Relaxed surfaces of CaAg2Ge2 (I4/mmm)

Miller indices refer to the conventional cell with roughly a = 4.3 Å, c = 10.8 Å. A slab's termination, or an adsorbate's site, needn't be the most stable one. Unless it was free, the lattice is the bulk crystal's, which may come from another functional.

A (112) slab (12 Ag, 6 Ca and 12 Ge atoms), relaxed in PBEsol:
30
Lattice="6.0732 0 0 0 6.1786 0 0 0 29.423" pbc="T T F"
Ge 0 3.659 7.242
Ag 1.414 1.725 8.238
Ag 4.659 1.725 8.238
Ca 3.037 4.631 8.241
Ge 0 5.647 8.573
Ge 3.037 2.116 10.175
Ag 1.481 0.085 10.708
Ag 4.592 0.085 10.708
Ca 0 3.25 10.813
Ge 3.037 4.25 11.323
Ge 0 0.651 12.786
Ca 3.037 1.7 13.391
Ag 1.519 4.793 13.393
Ag 4.554 4.793 13.393
Ge 0 2.74 13.979
Ge 3.037 5.349 15.444
Ca 0 0.21 16.032
Ag 1.517 3.295 16.03
Ag 4.556 3.295 16.03
Ge 3.037 1.259 16.637
Ge 0 3.839 18.1
Ca 3.037 4.839 18.61
Ag 1.555 1.826 18.715
Ag 4.518 1.826 18.715
Ge 0 5.973 19.248
Ge 3.037 2.442 20.85
Ag 1.623 0.186 21.185
Ag 4.451 0.186 21.185
Ca 0 3.458 21.182
Ge 3.037 4.43 22.181

A (103) slab (12 Ag, 6 Ca and 12 Ge atoms), relaxed in PBEsol:
30
Lattice="4.2944 0 0 -2.1472 8.3934 0 0 0 30.162" pbc="T T F"
Ge 0 7.472 7.846
Ag 2.147 1.721 7.869
Ge 0 2.965 8.278
Ca 2.147 5.24 8.364
Ag 0 0.187 8.793
Ge 0 4.12 10.436
Ag 0 6.758 10.375
Ca 2.147 1.788 10.979
Ge 2.147 7.784 11.342
Ag 2.147 5.132 11.641
Ag 0 3.544 12.999
Ge 0 0.936 13.233
Ca 0 6.896 13.731
Ge 2.147 4.479 14.16
Ag 2.147 1.875 14.401
Ag 0 0.234 15.761
Ge 2.147 6.023 16.002
Ca 0 3.606 16.431
Ge 2.147 1.173 16.929
Ag 0 6.959 17.163
Ag 2.147 5.37 18.521
Ge 2.147 2.718 18.82
Ca 0 0.321 19.183
Ge 0 6.382 19.726
Ag 0 3.744 19.787
Ag 2.147 1.922 21.369
Ca 2.147 5.262 21.798
Ge 0 7.537 21.884
Ag 0 0.388 22.293
Ge 0 3.031 22.316

A (101) slab (16 Ag, 8 Ca and 16 Ge atoms), relaxed in PBEsol:
40
Lattice="6.1786 0 0 2.9849 8.0535 0 0 0 30.9744" pbc="T T F"
Ca 6.118 0.044 7.961
Ge 6.532 6.691 8.655
Ag 3.127 1.131 8.845
Ge 5.111 2.738 8.826
Ag 4.539 5.191 8.831
Ge 0.933 1.999 9.999
Ge 2.305 5.964 9.964
Ag 3.033 3.475 10.458
Ag 4.507 7.478 10.512
Ca 6.144 4.587 11.54
Ca 4.657 0.567 11.593
Ag 1.586 1.717 12.516
Ag 3.055 5.729 12.476
Ge 3.63 3.244 13.027
Ge 5.099 7.262 13.047
Ge 5.714 2.465 13.935
Ge 7.205 6.491 13.922
Ag 1.588 3.992 14.5
Ag 3.074 8.02 14.518
Ca 3.191 1.106 15.491
Ca 4.689 5.133 15.483
Ag 6.292 2.247 16.474
Ag 7.79 6.273 16.456
Ge 2.166 3.775 17.04
Ge 3.66 7.802 17.053
Ge 4.25 2.995 17.947
Ge 5.766 7.031 17.928
Ag 4.825 0.51 18.498
Ag 6.294 4.522 18.459
Ca 1.736 1.652 19.434
Ca 3.223 5.672 19.381
Ag 4.847 2.764 20.516
Ag 6.357 6.815 20.463
Ge 5.575 0.276 21.011
Ge 6.947 4.24 20.976
Ag 3.341 1.048 22.144
Ge 2.769 3.501 22.148
Ag 4.753 5.108 22.129
Ge 4.332 7.602 22.319
Ca 7.941 6.195 23.014

A (110) slab (20 Ag, 10 Ca and 20 Ge atoms), relaxed in PBEsol:
50
Lattice="6.0732 0 0 0 10.7617 0 0 0 30.2031" pbc="T T F"
Ge 3.037 1.168 7.43
Ge 3.037 9.593 7.43
Ca 0 0 7.685
Ag 1.554 2.562 9.015
Ag 4.519 2.562 9.015
Ag 1.554 8.2 9.015
Ag 4.519 8.2 9.015
Ge 3.037 4.181 10.43
Ge 3.037 6.581 10.43
Ca 3.037 0 10.628
Ge 0 1.215 10.558
Ge 0 9.547 10.558
Ca 0 5.381 10.654
Ag 1.546 2.725 12.056
Ag 4.528 2.725 12.056
Ag 1.546 8.037 12.056
Ag 4.528 8.037 12.056
Ca 0 0 13.598
Ge 3.037 1.206 13.603
Ge 0 4.179 13.576
Ca 3.037 5.381 13.561
Ge 0 6.583 13.576
Ge 3.037 9.556 13.603
Ag 1.506 2.69 15.102
Ag 4.568 2.69 15.102
Ag 1.506 8.071 15.102
Ag 4.568 8.071 15.102
Ca 3.037 0 16.642
Ge 0 1.202 16.627
Ge 3.037 4.175 16.6
Ca 0 5.381 16.605
Ge 3.037 6.586 16.6
Ge 0 9.56 16.627
Ag 1.546 2.656 18.147
Ag 4.528 2.656 18.147
Ag 1.546 8.105 18.147
Ag 4.528 8.105 18.147
Ca 0 0 19.549
Ge 0 4.166 19.645
Ca 3.037 5.381 19.575
Ge 0 6.596 19.645
Ge 3.037 1.2 19.773
Ge 3.037 9.562 19.773
Ag 1.554 2.819 21.188
Ag 4.519 2.819 21.188
Ag 1.554 7.943 21.188
Ag 4.519 7.943 21.188
Ca 0 5.381 22.518
Ge 3.037 4.212 22.773
Ge 3.037 6.549 22.773
